Relaxed structures from a DFT study of one Nb atom on free-standing monolayer 1H-WSe2 with two Se vacancies, one in each face and as close as they can be

They can include metastable forms and reference structures, such as a clean host or a free molecule. Learned potentials proposed many of the starting structures, and made any amorphous part.

A slab (NbSe52W27, net moment 3 μB), relaxed in r2SCAN+rVV10:
80
Lattice="14.8463 8.5715 0 -14.8463 8.5715 0 0 0 17" pbc="T T F"
Se -1.588 2.833 6.717
Se 1.584 2.833 6.717
Se -0.003 5.731 6.749
Se -1.63 14.336 6.735
Se 1.625 14.336 6.735
Se -6.607 5.712 6.771
Se -3.298 5.699 6.761
Se 3.293 5.698 6.761
Se 6.602 5.712 6.771
Se -11.674 8.561 6.775
Se -8.3 8.574 6.776
Se -4.967 8.571 6.771
Se -1.66 8.579 6.758
Se 1.655 8.578 6.758
Se 4.962 8.571 6.771
Se 8.295 8.574 6.776
Se 11.67 8.562 6.775
Se -9.922 11.411 6.767
Se -6.61 11.424 6.772
Se -3.297 11.443 6.763
Se -0.003 11.437 6.757
Se 3.292 11.443 6.763
Se 6.604 11.424 6.772
Se 9.917 11.411 6.767
Se -4.934 14.291 6.773
Se 4.93 14.29 6.772
W -1.442 0.934 8.411
W 1.438 0.933 8.411
W -6.588 3.803 8.433
W -3.27 3.782 8.416
W -0.002 3.82 8.409
W 3.265 3.782 8.416
W 6.583 3.803 8.433
W -8.268 6.667 8.436
W -4.949 6.659 8.43
W -1.652 6.669 8.42
W 1.647 6.669 8.42
W 4.944 6.659 8.431
W 8.263 6.667 8.436
W -9.971 9.518 8.433
W -6.627 9.519 8.435
W -3.307 9.533 8.428
W -0.003 9.527 8.422
W 3.301 9.532 8.428
W 6.622 9.519 8.435
W 9.966 9.518 8.433
W -4.948 12.383 8.432
W -1.637 12.403 8.421
W 1.632 12.403 8.421
W 4.943 12.383 8.432
W -3.255 15.23 8.425
W 3.251 15.23 8.425
W -0.002 15.328 8.423
Se -4.92 2.85 10.088
Se -1.593 2.803 10.091
Se 1.588 2.803 10.091
Se 4.915 2.85 10.088
Se -6.603 5.712 10.095
Se -3.289 5.694 10.084
Se -0.003 5.723 10.084
Se 3.284 5.694 10.084
Se 6.598 5.712 10.095
Se -11.711 8.567 10.099
Se -8.3 8.574 10.096
Se -4.96 8.57 10.091
Se -1.655 8.574 10.087
Se 1.65 8.574 10.087
Se 4.955 8.57 10.091
Se 8.295 8.575 10.096
Se 11.706 8.568 10.099
Se -6.608 11.427 10.096
Se -3.29 11.441 10.091
Se -0.003 11.43 10.083
Se 3.285 11.441 10.091
Se 6.603 11.427 10.096
Se -4.929 14.29 10.093
Se -1.602 14.33 10.109
Se 1.598 14.33 10.109
Se 4.924 14.29 10.093
Nb -0.002 17.103 10.283

A slab (NbSe52W27, net moment 3 μB), relaxed in r2SCAN+rVV10:
80
Lattice="14.8463 8.5715 0 -14.8463 8.5715 0 0 0 17" pbc="T T F"
Se -11.538 8.54 6.716
Se 11.536 8.54 6.716
Se -1.608 2.791 6.803
Se 1.605 2.79 6.804
Se -4.939 2.872 6.788
Se 4.936 2.872 6.788
Se -9.896 5.728 6.793
Se -6.582 5.731 6.792
Se -3.278 5.698 6.813
Se -0.001 5.694 6.833
Se 3.275 5.698 6.814
Se 6.579 5.731 6.792
Se 9.894 5.728 6.793
Se -8.235 8.584 6.782
Se -4.922 8.59 6.806
Se -1.638 8.59 6.822
Se 1.636 8.59 6.822
Se 4.919 8.59 6.806
Se 8.233 8.584 6.782
Se -6.591 11.445 6.792
Se 6.588 11.445 6.792
Se -3.265 11.486 6.813
Se -0.001 11.493 6.824
Se 3.263 11.485 6.813
Se -1.594 14.441 6.827
Se 1.592 14.441 6.826
W -13.189 9.416 8.433
W 13.186 9.418 8.433
W -9.9 9.532 8.436
W 9.897 9.532 8.436
W -6.598 3.822 8.454
W -3.282 3.775 8.467
W -0.002 3.765 8.485
W 3.279 3.774 8.467
W 6.595 3.822 8.454
W -11.534 6.717 8.454
W -8.239 6.681 8.451
W -4.932 6.673 8.467
W -1.645 6.667 8.485
W 1.642 6.667 8.485
W 4.929 6.673 8.467
W 8.236 6.681 8.452
W 11.532 6.717 8.454
W -6.59 9.538 8.456
W 6.588 9.538 8.456
W -3.284 9.562 8.475
W -0.001 9.564 8.485
W 3.282 9.562 8.475
W -4.946 12.405 8.463
W 4.943 12.405 8.463
W -1.629 12.476 8.478
W 1.627 12.476 8.478
W 0 15.548 8.515
Se -9.889 5.738 10.121
Se -6.593 5.727 10.122
Se -3.293 5.693 10.135
Se -0.001 5.697 10.144
Se 3.29 5.693 10.135
Se 6.591 5.727 10.122
Se 9.887 5.738 10.121
Se -11.548 8.588 10.129
Se -8.247 8.587 10.112
Se -4.938 8.591 10.126
Se -1.647 8.593 10.143
Se 1.645 8.593 10.143
Se 4.936 8.591 10.126
Se 8.244 8.587 10.112
Se 11.545 8.588 10.129
Se -9.892 11.426 10.113
Se -6.598 11.444 10.121
Se 6.595 11.444 10.121
Se 9.889 11.427 10.113
Se -3.28 11.488 10.133
Se -0.001 11.496 10.139
Se 3.278 11.488 10.133
Se -1.61 14.448 10.145
Se 1.609 14.447 10.145
Se -1.619 2.761 10.17
Se 1.615 2.76 10.17
Nb -0.002 0.397 10.284

A slab (NbSe52W27, net moment 3 μB), relaxed in r2SCAN+rVV10:
80
Lattice="14.8463 8.5715 0 -14.8463 8.5715 0 0 0 17" pbc="T T F"
Se -1.609 2.892 6.716
Se 1.7 14.304 6.716
Se 1.563 2.744 6.824
Se 4.913 2.837 6.824
Se -4.937 2.852 6.788
Se -9.889 5.717 6.792
Se -6.598 5.725 6.793
Se -3.299 5.731 6.783
Se 0.006 5.722 6.793
Se 3.287 5.668 6.813
Se 6.607 5.706 6.822
Se 9.933 5.736 6.832
Se 4.966 8.55 6.806
Se -11.688 8.554 6.824
Se -8.295 8.585 6.813
Se -4.96 8.598 6.806
Se -1.654 8.59 6.792
Se 1.659 8.567 6.793
Se 8.292 8.571 6.813
Se 11.646 8.58 6.803
Se -6.602 11.442 6.822
Se 0 11.442 6.788
Se 3.313 11.422 6.783
Se 6.612 11.416 6.792
Se -3.278 11.468 6.813
Se -1.594 14.368 6.803
W -1.539 1.023 8.432
W -3.287 3.815 8.436
W 1.66 12.39 8.436
W 0.117 15.3 8.432
W 1.403 0.81 8.511
W -6.589 3.813 8.454
W -0.032 3.809 8.453
W 3.248 3.755 8.478
W 6.583 3.801 8.485
W 4.943 6.645 8.475
W -8.252 6.67 8.463
W -4.947 6.679 8.457
W -1.649 6.68 8.452
W 1.65 6.662 8.463
W 8.27 6.673 8.484
W 11.604 6.7 8.483
W -9.971 9.507 8.478
W -6.621 9.53 8.475
W -3.295 9.549 8.467
W 0.007 9.531 8.454
W 3.31 9.52 8.457
W 6.621 9.516 8.467
W 9.956 9.537 8.467
W -4.933 12.398 8.484
W -1.61 12.426 8.467
W 4.96 12.376 8.452
W 3.283 15.212 8.453
Se 1.55 2.754 10.144
Se 4.91 2.835 10.139
Se -4.932 2.875 10.113
Se -1.644 2.86 10.128
Se -6.594 5.72 10.121
Se -3.295 5.719 10.112
Se -0.006 5.721 10.121
Se 3.277 5.679 10.133
Se 6.601 5.712 10.143
Se 9.932 5.735 10.143
Se -11.687 8.537 10.144
Se -8.29 8.571 10.133
Se -4.952 8.584 10.126
Se -1.645 8.582 10.122
Se 1.656 8.573 10.121
Se 4.957 8.563 10.126
Se 8.289 8.587 10.135
Se -6.6 11.433 10.143
Se 0.024 11.436 10.113
Se 3.305 11.431 10.112
Se 6.61 11.428 10.122
Se -3.266 11.458 10.135
Se 1.655 14.29 10.128
Se 4.951 14.278 10.121
Se 11.668 8.603 10.168
Se -1.562 14.375 10.168
Nb 14.535 8.392 10.284

A slab (NbSe52W27, net moment 3 μB), relaxed in r2SCAN+rVV10:
80
Lattice="14.8463 8.5715 0 -14.8463 8.5715 0 0 0 17" pbc="T T F"
Se 11.254 8.468 6.642
Se -11.298 8.469 6.681
Se -9.827 5.678 6.836
Se -6.553 5.707 6.829
Se -3.28 5.689 6.837
Se 0.004 5.735 6.792
Se 3.272 5.671 6.836
Se 6.551 5.692 6.831
Se -8.126 8.546 6.818
Se 8.106 8.537 6.814
Se -4.877 8.581 6.832
Se -1.629 8.594 6.842
Se 1.628 8.591 6.84
Se 4.874 8.562 6.831
Se -9.865 11.401 6.839
Se -6.583 11.413 6.826
Se 6.58 11.411 6.829
Se 9.843 11.409 6.834
Se -3.257 11.497 6.834
Se 3.275 11.471 6.832
Se -5.007 14.248 6.842
Se 1.668 14.435 6.835
Se 1.657 2.719 6.851
Se -1.668 2.763 6.855
Se -0.002 11.523 6.851
Se -1.573 14.522 6.9
Nb -0.093 1.101 8.5
W -3.339 3.78 8.5
W 3.317 3.764 8.5
W 0.001 3.911 8.5
W 8.179 6.648 8.5
W -11.441 6.692 8.5
W -8.179 6.656 8.5
W -4.907 6.669 8.5
W -1.625 6.657 8.5
W 1.629 6.657 8.5
W 4.9 6.651 8.5
W 11.425 6.743 8.5
W -12.661 9.338 8.5
W 12.518 9.39 8.5
W -9.76 9.47 8.5
W -6.526 9.515 8.5
W 6.515 9.506 8.5
W 9.721 9.485 8.5
W -3.259 9.573 8.5
W 0.002 9.578 8.5
W 3.262 9.555 8.5
W -8.236 12.361 8.5
W -4.954 12.359 8.5
W 4.958 12.362 8.5
W 8.231 12.375 8.5
W -1.64 12.511 8.5
W 1.661 12.478 8.5
W 0.161 15.513 8.5
Se 1.657 2.719 10.148
Se -1.668 2.764 10.145
Se -0.002 11.523 10.148
Se -1.573 14.522 10.1
Se -9.827 5.678 10.163
Se -6.553 5.707 10.17
Se -3.28 5.689 10.162
Se 0.004 5.735 10.208
Se 3.272 5.671 10.164
Se 6.551 5.692 10.168
Se -8.126 8.546 10.181
Se 8.106 8.537 10.185
Se -4.877 8.581 10.167
Se -1.629 8.594 10.157
Se 1.628 8.591 10.16
Se 4.874 8.562 10.169
Se -9.865 11.401 10.16
Se -6.583 11.413 10.174
Se 6.58 11.412 10.171
Se 9.843 11.409 10.166
Se -3.258 11.497 10.166
Se 3.275 11.471 10.168
Se -5.007 14.248 10.158
Se 1.668 14.435 10.164
Se -11.298 8.469 10.318
Se 11.254 8.468 10.358

A slab (NbSe52W27, net moment 3 μB), relaxed in r2SCAN+rVV10:
80
Lattice="14.8463 8.5715 0 -14.8463 8.5715 0 0 0 17" pbc="T T F"
Se 3.293 5.983 6.725
Se -8.141 8.45 6.733
Se 1.677 3.078 6.771
Se -6.561 5.642 6.835
Se -3.265 5.628 6.837
Se 6.543 5.703 6.836
Se -11.569 8.47 6.807
Se -4.935 8.509 6.841
Se 8.25 8.544 6.825
Se 11.585 8.492 6.812
Se -1.67 8.561 6.826
Se 1.605 8.673 6.827
Se 4.951 8.661 6.836
Se -6.666 11.381 6.837
Se -3.364 11.385 6.826
Se 6.613 11.421 6.83
Se 9.939 11.361 6.841
Se -0.058 11.46 6.835
Se 3.252 11.488 6.832
Se -5.025 14.238 6.84
Se -1.794 14.232 6.751
Se 4.968 14.237 6.804
Se -1.575 2.648 6.864
Se 4.831 2.806 6.915
Se -0.005 5.737 6.857
Se 1.505 14.37 6.855
W 2.928 1.795 8.501
W -3.242 3.706 8.499
W -0.019 3.788 8.5
W 6.55 3.794 8.5
W 3.216 4.29 8.5
W -8.22 6.608 8.499
W -4.918 6.593 8.499
W 8.191 6.647 8.499
W -1.661 6.663 8.499
W 1.655 6.789 8.5
W 4.927 6.758 8.5
Nb -13.78 8.556 8.504
W -9.649 9.247 8.5
W 13.255 9.252 8.499
W -6.609 9.453 8.499
W -3.315 9.492 8.499
W 6.624 9.537 8.499
W 9.912 9.454 8.499
W -0.054 9.563 8.499
W 3.27 9.595 8.499
W -5.013 12.322 8.499
W 8.28 12.324 8.499
W -1.742 12.363 8.499
W 1.582 12.424 8.499
W 4.949 12.377 8.499
W -0.299 15.147 8.499
W 3.347 15.131 8.5
W -3.356 15.181 8.499
Se -1.576 2.648 10.135
Se 4.831 2.806 10.086
Se -0.006 5.737 10.142
Se 1.504 14.371 10.144
Se 1.676 3.078 10.23
Se -6.561 5.642 10.163
Se -3.266 5.628 10.162
Se 6.544 5.703 10.163
Se -11.566 8.47 10.195
Se -4.935 8.509 10.157
Se 8.25 8.544 10.173
Se 11.585 8.492 10.186
Se -1.67 8.562 10.173
Se 1.605 8.674 10.172
Se 4.951 8.661 10.162
Se -6.665 11.381 10.162
Se -3.364 11.385 10.172
Se 6.613 11.422 10.168
Se 9.939 11.361 10.157
Se -0.058 11.46 10.163
Se 3.252 11.488 10.166
Se -5.024 14.238 10.158
Se -1.794 14.232 10.247
Se 4.969 14.236 10.195
Se 3.293 5.983 10.275
Se -8.14 8.45 10.265

A slab (NbSe52W27, net moment 3 μB), relaxed in r2SCAN+rVV10:
80
Lattice="14.8463 8.5715 0 -14.8463 8.5715 0 0 0 17" pbc="T T F"
Se 1.754 3.31 6.574
Se -0.002 6.004 6.753
Se 11.591 8.423 6.844
Se -1.846 14.188 6.824
Se -1.387 2.589 6.901
Se -4.831 2.81 6.883
Se 4.934 2.854 6.897
Se -9.827 5.706 6.858
Se -6.551 5.697 6.904
Se -3.229 5.664 6.871
Se 6.565 5.744 6.901
Se 9.789 5.658 6.899
Se 3.338 5.903 6.868
Se -4.977 8.541 6.891
Se -8.31 8.563 6.945
Se 8.288 8.576 6.905
Se -1.675 8.672 6.89
Se 1.67 8.742 6.889
Se 4.97 8.684 6.891
Se -6.656 11.399 6.918
Se -3.381 11.402 6.906
Se -0.019 11.525 6.934
Se 6.653 11.451 6.908
Se 3.268 11.572 6.936
Se -11.709 8.624 7.078
Se 1.496 14.54 7.083
Nb 0.83 1.785 8.286
W -3.135 3.715 8.504
W 3.332 3.959 8.496
W 0.098 4.21 8.454
W -4.886 6.631 8.546
W -1.63 6.747 8.524
W 1.639 6.825 8.523
W 13.282 8.919 8.544
W -6.499 3.783 8.553
W 6.546 3.827 8.569
W -8.221 6.628 8.589
W 8.21 6.664 8.573
W 4.957 6.784 8.557
W -6.622 9.484 8.576
W -3.359 9.518 8.566
W 9.991 9.48 8.556
W -9.927 9.577 8.634
W -0.013 9.613 8.571
W 3.326 9.644 8.571
W 6.643 9.553 8.565
W -1.753 12.329 8.604
W -5.022 12.352 8.586
W 4.999 12.426 8.585
W 1.599 12.485 8.619
W -3.429 15.13 8.599
W -11.302 6.589 8.654
W -0.533 15.073 8.667
W -13.452 8.059 8.861
Se -1.33 2.605 9.996
Se -4.787 2.829 10.189
Se 4.888 2.923 10.236
Se 1.691 3.111 10.198
Se -3.203 5.633 10.174
Se -6.511 5.68 10.219
Se 6.548 5.749 10.231
Se 3.296 5.847 10.187
Se 0.009 5.915 10.245
Se -4.963 8.515 10.233
Se -1.673 8.62 10.218
Se 8.297 8.588 10.224
Se 1.667 8.689 10.223
Se 4.971 8.665 10.238
Se -6.67 11.398 10.237
Se 6.684 11.439 10.226
Se -9.76 5.655 10.35
Se 9.764 5.662 10.274
Se 11.608 8.474 10.289
Se -8.254 8.556 10.252
Se -3.398 11.368 10.264
Se -0.032 11.477 10.262
Se 3.296 11.533 10.251
Se 1.523 14.472 10.297
Se -11.5 8.516 10.398
Se -1.904 14.146 10.426

A slab (NbSe52W27, net moment 3 μB), relaxed in r2SCAN+rVV10:
80
Lattice="14.8463 8.5715 0 -14.8463 8.5715 0 0 0 17" pbc="T T F"
Se -11.222 8.49 6.434
Se 5.056 14.219 6.641
Se 11.542 8.507 6.717
Se -8.14 8.568 6.725
Se 3.259 11.487 6.734
Se -1.731 14.296 6.741
Se 1.487 14.522 6.671
Se -4.869 2.848 6.824
Se 4.905 2.926 6.794
Se -6.526 5.694 6.787
Se 6.574 5.724 6.782
Se 9.851 5.691 6.779
Se -4.91 8.54 6.809
Se -1.649 8.553 6.823
Se 1.627 8.57 6.807
Se 4.931 8.596 6.762
Se 8.252 8.571 6.771
Se -6.604 11.42 6.79
Se -3.312 11.419 6.794
Se 6.637 11.423 6.757
Se -0.038 11.467 6.768
Se -3.237 5.637 6.869
Se 0.014 5.657 6.891
Se 3.246 5.697 6.852
Se -1.519 2.728 6.983
Se 1.573 2.518 7.371
W -13.489 8.501 7.555
W -11.45 6.63 8.228
W -9.816 9.551 8.334
W -8.24 6.656 8.39
W 8.223 6.67 8.443
W 6.596 9.535 8.426
W 3.287 9.583 8.419
W 4.955 12.409 8.386
W 1.601 12.491 8.382
W -0.292 15.363 8.444
W -3.24 3.729 8.536
W 6.59 3.816 8.455
W -4.912 6.642 8.487
W 11.493 6.642 8.452
W -1.629 6.673 8.528
W 1.636 6.697 8.53
W 4.941 6.708 8.45
W 13.172 9.208 8.481
W -6.58 9.509 8.454
W -3.3 9.529 8.475
W 9.907 9.495 8.45
W -0.01 9.569 8.456
W -4.967 12.371 8.456
W -1.68 12.413 8.455
W 8.274 12.363 8.45
W 3.345 3.877 8.604
W 0.017 3.925 8.726
Nb 0.617 1.198 9.58
Se -11.811 8.663 9.636
Se -9.935 5.752 10.041
Se 3.254 11.53 10.043
Se 1.586 14.459 9.966
Se -6.615 5.707 10.102
Se 6.585 5.734 10.114
Se 9.843 5.698 10.121
Se -8.281 8.548 10.073
Se -4.945 8.561 10.14
Se -1.645 8.627 10.149
Se 4.936 8.638 10.094
Se 8.227 8.577 10.106
Se 1.66 8.666 10.124
Se -9.858 11.384 10.135
Se -6.607 11.418 10.119
Se -3.31 11.443 10.13
Se 6.578 11.446 10.083
Se 9.897 11.389 10.14
Se 0.018 11.511 10.085
Se -3.281 5.672 10.178
Se 3.355 5.842 10.188
Se 11.509 8.503 10.164
Se -1.732 14.312 10.201
Se -1.572 2.626 10.263
Se -0.015 5.869 10.287
Se 1.756 3.267 10.566

A slab (NbSe52W27, net moment 3 μB), relaxed in r2SCAN+rVV10:
80
Lattice="14.8463 8.5715 0 -14.8463 8.5715 0 0 0 17" pbc="T T F"
Se 1.761 3.271 6.434
Se -1.567 2.628 6.737
Se -0.01 5.873 6.712
Se -3.277 5.675 6.822
Se 3.36 5.845 6.812
Se 11.514 8.506 6.836
Se -1.728 14.315 6.8
Se -6.61 5.71 6.898
Se 6.589 5.737 6.887
Se 9.848 5.701 6.88
Se -8.276 8.551 6.927
Se -4.94 8.564 6.86
Se -1.64 8.63 6.851
Se 4.941 8.641 6.906
Se 8.232 8.58 6.895
Se 1.665 8.669 6.877
Se -9.854 11.387 6.865
Se -6.602 11.421 6.881
Se -3.306 11.446 6.87
Se 6.582 11.449 6.917
Se 9.901 11.392 6.859
Se 0.023 11.514 6.915
Se -9.93 5.755 6.959
Se 3.259 11.533 6.957
Se 1.591 14.462 7.034
Nb 0.623 1.202 7.42
Se -11.806 8.666 7.363
W 0.021 3.929 8.274
W 3.349 3.88 8.396
W -3.235 3.732 8.463
W -6.568 3.794 8.55
W 6.595 3.819 8.545
W -4.907 6.645 8.512
W 11.498 6.645 8.548
W -1.625 6.677 8.472
W 1.641 6.701 8.47
W 13.178 9.211 8.518
W -6.576 9.512 8.546
W -3.295 9.532 8.525
W 9.912 9.498 8.549
W -0.005 9.572 8.545
W -4.962 12.374 8.544
W -1.676 12.416 8.545
W -8.235 6.659 8.61
W 4.946 6.711 8.55
W 8.228 6.673 8.558
W 6.601 9.538 8.575
W 3.293 9.586 8.582
W 4.96 12.412 8.614
W 1.606 12.494 8.619
W -0.287 15.367 8.557
W -9.812 9.554 8.666
W -11.445 6.633 8.773
W -13.482 8.504 9.443
Se 1.577 2.52 9.63
Se -1.514 2.731 10.016
Se -3.233 5.64 10.131
Se 0.019 5.66 10.109
Se 3.251 5.7 10.148
Se -4.864 2.851 10.176
Se 4.909 2.929 10.206
Se -6.521 5.697 10.213
Se 6.579 5.727 10.218
Se 9.856 5.694 10.222
Se -4.906 8.543 10.191
Se -1.645 8.556 10.177
Se 1.631 8.573 10.194
Se 4.936 8.599 10.238
Se 8.258 8.575 10.229
Se -6.599 11.423 10.21
Se -3.308 11.422 10.206
Se 6.642 11.426 10.243
Se -0.033 11.47 10.232
Se 11.547 8.51 10.283
Se -8.135 8.572 10.275
Se 3.264 11.49 10.266
Se -1.727 14.299 10.259
Se 1.492 14.525 10.329
Se -9.785 5.651 10.36
Se -11.217 8.493 10.566
